Relaxed structures: Fm-3m CaO(100) on P-43m Cu3TaS4(100)

5 cells of CaO(100) on 2 of Cu3TaS4(100), with [031] along [011]; the film is strained by +1.7% and +1.7% in the plane and −0.5% along its normal. The learned potential PET-MAD placed the film on the substrate, for up to three pairs of terminations. DFT then relaxed up to 6 Å on each side of the interface, with the rest of the substrate held and the rest of the film rigid, and the same atoms of each slab alone.

The interface (40 Ca, 24 Cu, 40 O, 32 S and 8 Ta atoms), relaxed in r2SCAN+rVV10:
144
Lattice="5.4481 5.4481 0 -5.4481 5.4481 0 0 0 53.76" pbc="T T F"
Cu 2.723 2.725 7.021
S 1.382 1.383 8.184
S -1.34 4.108 8.179
S 1.344 6.791 8.175
S -1.38 9.514 8.182
Ta -2.722 2.724 9.363
Cu 0.003 2.796 9.514
Cu 2.644 5.447 9.514
Cu -2.652 5.451 9.512
Cu 0 8.092 9.514
Ta 2.726 2.725 9.554
S 4.034 6.858 10.757
S 1.412 9.481 10.759
S 1.392 4.053 10.873
S -1.396 6.84 10.874
Cu 2.723 2.724 12.244
Cu 2.724 8.171 12.166
S 1.391 1.391 13.592
S -1.391 4.057 13.592
S 4.057 4.057 13.592
S 1.391 6.839 13.592
Ta -2.724 2.724 14.925
Cu 0 2.724 14.925
Ta 2.724 2.724 14.925
Cu -2.724 5.448 14.925
Cu 2.724 5.448 14.925
Cu 0 8.172 14.925
S -1.391 1.391 16.259
S -4.057 4.057 16.259
S 1.391 4.057 16.259
S -1.391 6.839 16.259
Cu -2.724 2.724 17.649
Cu 2.724 2.724 17.649
S 1.391 1.391 19.04
S -1.391 4.057 19.04
S 4.057 4.057 19.04
S 1.391 6.839 19.04
Ta -2.724 2.724 20.373
Cu 0 2.724 20.373
Ta 2.724 2.724 20.373
Cu -2.724 5.448 20.373
Cu 2.724 5.448 20.373
Cu 0 8.172 20.373
S -1.391 1.391 21.707
S -4.057 4.057 21.707
S 1.391 4.057 21.707
S -1.391 6.839 21.707
Cu 2.717 2.722 23.129
Cu 2.724 8.171 23.061
S -1.36 4.035 24.431
S 1.349 6.86 24.423
S 3.994 4.077 24.523
S -4.019 6.824 24.525
Ta 2.71 8.176 25.744
Cu -0.009 2.712 25.785
Cu 2.577 5.442 25.793
Cu -2.597 5.458 25.785
Cu -0.016 8.179 25.764
Ta 2.714 2.725 25.91
S 1.309 4.048 27.148
S -4.045 4.088 27.089
S -1.324 6.845 27.14
S 3.995 6.823 27.115
Cu 2.661 8.162 28.36
Ca 2.627 2.71 30.14
Ca -0.535 3.833 30.213
Ca -3.94 4.964 30.202
Ca 3.744 5.902 30.206
Ca 0.342 7.037 30.203
O 2.625 8.153 30.201
O 0.458 1.628 30.262
O 1.544 4.925 30.292
O -1.743 5.943 30.289
O -0.65 9.242 30.261
O 2.626 2.71 32.541
O -0.647 3.791 32.541
O -3.912 4.876 32.543
O 3.716 5.991 32.544
O 0.45 7.077 32.539
Ca 0.451 1.63 32.562
Ca 1.55 4.893 32.57
Ca -1.747 5.977 32.568
Ca 2.625 8.158 32.557
Ca -0.646 9.237 32.562
O 0.446 1.62 34.928
Ca 2.626 2.71 34.928
Ca -0.643 3.8 34.928
Ca -3.912 4.889 34.928
O 1.536 4.889 34.928
O -1.733 5.979 34.928
Ca 3.715 5.979 34.928
Ca 0.446 7.068 34.928
O 2.626 8.158 34.928
O -0.643 9.248 34.928
Ca 0.446 1.62 37.311
O 2.626 2.71 37.311
O -0.643 3.8 37.311
O -3.912 4.889 37.311
Ca 1.536 4.889 37.311
Ca -1.733 5.979 37.311
O 3.715 5.979 37.311
O 0.446 7.068 37.311
Ca 2.626 8.158 37.311
Ca -0.643 9.248 37.311
O 0.446 1.62 39.694
Ca 2.626 2.71 39.694
Ca -0.643 3.8 39.694
Ca -3.912 4.889 39.694
O 1.536 4.889 39.694
O -1.733 5.979 39.694
Ca 3.715 5.979 39.694
Ca 0.446 7.068 39.694
O 2.626 8.158 39.694
O -0.643 9.248 39.694
Ca 0.446 1.62 42.078
O 2.626 2.71 42.078
O -0.643 3.8 42.078
O -3.912 4.889 42.078
Ca 1.536 4.889 42.078
Ca -1.733 5.979 42.078
O 3.715 5.979 42.078
O 0.446 7.068 42.078
Ca 2.626 8.158 42.078
Ca -0.643 9.248 42.078
O 0.444 1.621 44.445
O 1.534 4.889 44.445
O -1.735 5.979 44.445
O 2.623 8.158 44.445
O -0.646 9.248 44.445
Ca 2.626 2.711 44.453
Ca -0.642 3.801 44.453
Ca -3.911 4.891 44.453
Ca 3.716 5.98 44.453
Ca 0.447 7.07 44.453
Ca 0.446 1.62 46.795
O 2.624 2.708 46.768
O -0.644 3.797 46.768
O -3.913 4.887 46.768
Ca 1.535 4.889 46.795
Ca -1.734 5.979 46.795
O 3.714 5.977 46.768
O 0.445 7.066 46.768
Ca 2.625 8.158 46.795
Ca -0.644 9.248 46.795

The strained slab of Fm-3m CaO(100) alone (40 Ca and 40 O atoms), relaxed in r2SCAN+rVV10:
80
Lattice="5.4481 5.4481 0 -5.4481 5.4481 0 0 0 30.24" pbc="T T F"
Ca 2.615 2.71 6.838
Ca -0.654 3.8 6.838
Ca -3.922 4.89 6.838
Ca 3.705 5.979 6.838
Ca 0.436 7.069 6.838
O 0.436 1.62 6.856
O 1.526 4.889 6.856
O -1.743 5.979 6.856
O 2.615 8.158 6.856
O -0.654 9.247 6.856
Ca 0.436 1.621 9.176
O 2.615 2.71 9.166
O -0.653 3.8 9.166
O -3.922 4.89 9.166
Ca 1.526 4.889 9.176
Ca -1.743 5.979 9.176
O 3.705 5.979 9.166
O 0.436 7.069 9.166
Ca 2.615 8.158 9.176
Ca -0.653 9.248 9.176
O 0.436 1.621 11.545
Ca 2.616 2.71 11.545
Ca -0.653 3.8 11.545
Ca -3.922 4.89 11.545
O 1.526 4.89 11.545
O -1.743 5.979 11.545
Ca 3.705 5.979 11.545
Ca 0.437 7.069 11.545
O 2.616 8.159 11.545
O -0.653 9.248 11.545
Ca 0.436 1.621 13.929
O 2.616 2.71 13.929
O -0.653 3.8 13.929
O -3.922 4.89 13.929
Ca 1.526 4.89 13.929
Ca -1.743 5.979 13.929
O 3.705 5.979 13.929
O 0.437 7.069 13.929
Ca 2.616 8.159 13.929
Ca -0.653 9.248 13.929
O 0.436 1.621 16.312
Ca 2.616 2.71 16.312
Ca -0.653 3.8 16.312
Ca -3.922 4.89 16.312
O 1.526 4.89 16.312
O -1.743 5.979 16.312
Ca 3.705 5.979 16.312
Ca 0.437 7.069 16.312
O 2.616 8.159 16.312
O -0.653 9.248 16.312
Ca 0.436 1.621 18.696
O 2.616 2.71 18.696
O -0.653 3.8 18.696
O -3.922 4.89 18.696
Ca 1.526 4.89 18.696
Ca -1.743 5.979 18.696
O 3.705 5.979 18.696
O 0.437 7.069 18.696
Ca 2.616 8.159 18.696
Ca -0.653 9.248 18.696
O 0.434 1.621 21.063
Ca 2.616 2.712 21.071
Ca -0.652 3.801 21.071
Ca -3.921 4.891 21.071
O 1.524 4.89 21.063
O -1.745 5.979 21.063
Ca 3.706 5.981 21.071
Ca 0.437 7.07 21.071
O 2.614 8.159 21.063
O -0.655 9.248 21.063
Ca 0.436 1.621 23.413
O 2.615 2.708 23.386
O -0.654 3.798 23.386
O -3.923 4.888 23.386
Ca 1.525 4.89 23.413
Ca -1.743 5.979 23.413
O 3.704 5.977 23.386
O 0.435 7.067 23.386
Ca 2.615 8.158 23.413
Ca -0.654 9.248 23.413
